Relaxed structures: P63/mmc Os(10-10) on Fm-3m NbN(100)

5 cells of Os(10-10) on 6 of NbN(100), with [2-423] along [01-3]; the film is strained by +2.1% and −3.2% in the plane and +0.4% along its normal. The learned potential PET-MAD placed the film on the substrate, for up to three pairs of terminations. DFT then relaxed up to 6 Å on each side of the interface, with the rest of the substrate held and the rest of the film rigid, and the same atoms of each slab alone.

The interface (36 N, 36 Nb and 50 Os atoms), relaxed in r2SCAN+rVV10:
122
Lattice="3.1143 6.2286 0 -6.2286 6.2286 0 0 0 38.4" pbc="T T F"
N -3.106 3.116 7.367
N 0.008 3.116 7.367
N -6.221 6.23 7.367
N -3.106 6.23 7.367
N 0.008 6.23 7.367
N -3.106 9.345 7.367
Nb -1.551 1.557 7.642
Nb -4.666 4.672 7.642
Nb -1.551 4.672 7.642
Nb 1.563 4.672 7.642
Nb -4.666 7.786 7.642
Nb -1.551 7.786 7.642
Nb 0.001 0.001 9.564
Nb -3.113 3.116 9.564
Nb 0.001 3.116 9.564
Nb -3.114 6.23 9.564
Nb 0.001 6.23 9.564
Nb -3.114 9.344 9.564
N -1.556 1.559 9.752
N -4.67 4.673 9.752
N -1.556 4.673 9.752
N 1.558 4.673 9.752
N -4.67 7.788 9.752
N -1.556 7.788 9.752
N 0 0 11.918
Nb -1.557 1.557 11.918
N -3.114 3.114 11.918
N 0 3.114 11.918
Nb -4.671 4.671 11.918
Nb -1.557 4.671 11.918
Nb 1.557 4.671 11.918
N -3.114 6.229 11.918
N 0 6.229 11.918
Nb -4.671 7.786 11.918
Nb -1.557 7.786 11.918
N -3.114 9.343 11.918
N -1.634 4.839 14.025
N 1.628 7.642 14.031
N -4.851 7.818 14.018
N -1.407 7.785 14.03
Nb -2.942 3.102 14.102
Nb -0.177 3.133 14.132
N 1.574 4.517 14.068
N -4.586 4.627 14.061
Nb 0.1 6.135 14.098
Nb -3.149 6.417 14.111
Nb -3.093 9.227 14.212
Nb -3.112 12.321 14.33
Nb -1.519 4.595 16.183
Nb 1.649 4.743 16.247
Nb -4.593 7.782 16.202
Nb -1.564 7.816 16.226
Nb 1.52 7.777 16.235
Nb -1.638 10.928 16.244
N -3.136 3.142 16.32
N 0.063 3.095 16.33
N -3.082 6.184 16.333
N -0.008 6.202 16.336
N -3.117 9.363 16.514
N 0.028 0.074 16.561
N -1.543 4.673 18.339
N -4.631 7.8 18.328
N -1.446 7.821 18.3
N 1.457 7.787 18.305
Nb 0.03 3.207 18.586
N 1.575 4.732 18.624
Nb -3.107 6.171 18.595
N -1.539 10.876 18.623
Nb -0.031 0.221 18.884
Nb -3.047 9.176 18.88
Nb -3.017 3.086 19.03
Nb -0.07 6.277 19.021
Os 1.839 4.069 20.772
Os -4.923 5.281 20.765
Os -0.637 2.752 20.933
Os -2.438 6.591 20.936
Os 0.017 7.787 21.07
Os -2.75 4.057 21.69
Os -0.329 5.288 21.691
Os 2.22 6.515 21.659
Os -4.655 7.785 21.669
Os -2.184 9.061 21.655
Os 0.638 3.429 23.245
Os -3.718 5.915 23.246
Os -3.097 10.901 23.236
Os -1.843 2.175 23.321
Os -1.236 7.172 23.321
Os 0.341 0.926 24.002
Os -1.54 4.673 24.046
Os 0.95 5.903 24.013
Os -3.42 8.419 24.001
Os -0.915 9.671 24.013
Os -0.595 2.804 25.63
Os 1.885 4.05 25.617
Os -4.965 5.295 25.616
Os -2.485 6.541 25.63
Os 0.018 7.787 25.624
Os -2.786 4.05 26.414
Os -0.294 5.296 26.414
Os 2.197 6.542 26.414
Os -4.654 7.787 26.414
Os -2.163 9.033 26.414
Os -1.851 2.181 28.018
Os 0.64 3.427 28.018
Os -3.72 5.918 28.018
Os -1.228 7.164 28.018
Os -3.097 10.901 28.018
Os 0.33 0.935 28.809
Os -1.538 4.672 28.809
Os 0.953 5.918 28.809
Os -3.407 8.409 28.809
Os -0.915 9.655 28.809
Os -0.603 2.805 30.373
Os 1.889 4.051 30.373
Os -4.963 5.297 30.373
Os -2.471 6.543 30.373
Os 0.02 7.788 30.373
Os -2.782 4.053 31.049
Os -0.291 5.298 31.049
Os 2.201 6.544 31.049
Os -4.651 7.79 31.049
Os -2.159 9.035 31.049

The slab of Fm-3m NbN(100) alone (36 N and 36 Nb atoms), relaxed in r2SCAN+rVV10:
72
Lattice="3.1143 6.2286 0 -6.2286 6.2286 0 0 0 25.6" pbc="T T F"
N -3.106 3.116 7.149
N 0.008 3.116 7.149
N -6.221 6.23 7.149
N -3.106 6.23 7.149
N 0.008 6.23 7.149
N -3.106 9.345 7.149
Nb -1.551 1.557 7.424
Nb -4.666 4.672 7.424
Nb -1.551 4.672 7.424
Nb 1.563 4.672 7.424
Nb -4.666 7.786 7.424
Nb -1.551 7.786 7.424
Nb 0.001 0.001 9.347
Nb -3.113 3.116 9.347
Nb 0.001 3.116 9.347
Nb -3.114 6.23 9.347
Nb 0.001 6.23 9.347
Nb -3.114 9.344 9.347
N -1.556 1.559 9.535
N -4.67 4.673 9.535
N -1.556 4.673 9.535
N 1.558 4.673 9.535
N -4.67 7.788 9.535
N -1.556 7.788 9.535
N 0 0 11.7
Nb -1.557 1.557 11.7
N -3.114 3.114 11.7
N 0 3.114 11.7
Nb -4.671 4.671 11.7
Nb -1.557 4.671 11.7
Nb 1.557 4.671 11.7
N -3.114 6.229 11.7
N 0 6.229 11.7
Nb -4.671 7.786 11.7
Nb -1.557 7.786 11.7
N -3.114 9.343 11.7
Nb -2.963 3.168 13.828
Nb -0.15 3.15 13.835
Nb 3.028 6.115 13.818
Nb 0.097 6.161 13.831
Nb -3.125 6.403 13.84
Nb -3.114 9.19 13.834
N -4.644 4.655 13.914
N 1.563 7.731 13.944
N -4.847 7.781 13.895
N -1.396 7.798 13.905
N 1.543 4.51 13.964
N -1.581 4.829 13.964
N -3.095 6.101 16.029
N -6.16 6.304 16.03
N -0.093 9.281 16.035
N -3.162 9.445 16.022
N 0.104 3.095 16.089
N -0.105 6.245 16.088
Nb -4.527 7.78 16.088
Nb -1.698 7.78 16.106
Nb -1.564 1.563 16.167
Nb -1.569 4.556 16.188
Nb 1.565 4.787 16.181
Nb -1.582 10.89 16.166
Nb -0.074 3.117 18.147
Nb -3.069 3.157 18.118
Nb -3.124 6.192 18.114
Nb 0.076 6.229 18.149
Nb -3.064 9.37 18.113
Nb -3.151 12.376 18.113
N -4.679 7.775 18.302
N -1.541 7.784 18.355
N -1.541 1.548 18.505
N 1.531 4.597 18.481
N -4.657 4.668 18.51
N -1.527 4.723 18.489

The strained slab of P63/mmc Os(10-10) alone (50 Os atoms), relaxed in r2SCAN+rVV10:
50
Lattice="3.1143 6.2286 0 -6.2286 6.2286 0 0 0 24" pbc="T T F"
Os -0.615 2.683 6.933
Os 1.876 3.929 6.933
Os -4.975 5.175 6.933
Os -2.484 6.42 6.933
Os 0.008 7.666 6.933
Os -2.795 3.929 7.641
Os -0.304 5.175 7.641
Os 2.188 6.42 7.641
Os -4.664 7.666 7.641
Os -2.172 8.912 7.641
Os -1.861 2.06 9.228
Os 0.631 3.306 9.228
Os -3.729 5.798 9.228
Os -1.238 7.043 9.228
Os -3.106 10.78 9.228
Os 0.319 0.815 9.992
Os -1.549 4.552 9.992
Os 0.942 5.798 9.992
Os -3.418 8.289 9.992
Os -0.926 9.535 9.992
Os -0.615 2.683 11.596
Os 1.876 3.929 11.596
Os -4.975 5.174 11.596
Os -2.484 6.42 11.596
Os 0.008 7.666 11.596
Os -2.795 3.929 12.388
Os -0.304 5.175 12.388
Os 2.187 6.42 12.388
Os -4.664 7.666 12.388
Os -2.173 8.912 12.388
Os -1.861 2.06 13.992
Os 0.63 3.306 13.992
Os -3.73 5.797 13.992
Os -1.238 7.043 13.992
Os -3.107 10.78 13.992
Os 0.321 0.814 14.783
Os -1.548 4.551 14.783
Os 0.944 5.796 14.783
Os -3.416 8.288 14.783
Os -0.925 9.534 14.783
Os -0.612 2.684 16.347
Os 1.879 3.93 16.347
Os -4.972 5.176 16.347
Os -2.481 6.421 16.347
Os 0.01 7.667 16.347
Os -2.792 3.931 17.023
Os -0.3 5.177 17.023
Os 2.191 6.423 17.023
Os -4.66 7.668 17.023
Os -2.169 8.914 17.023
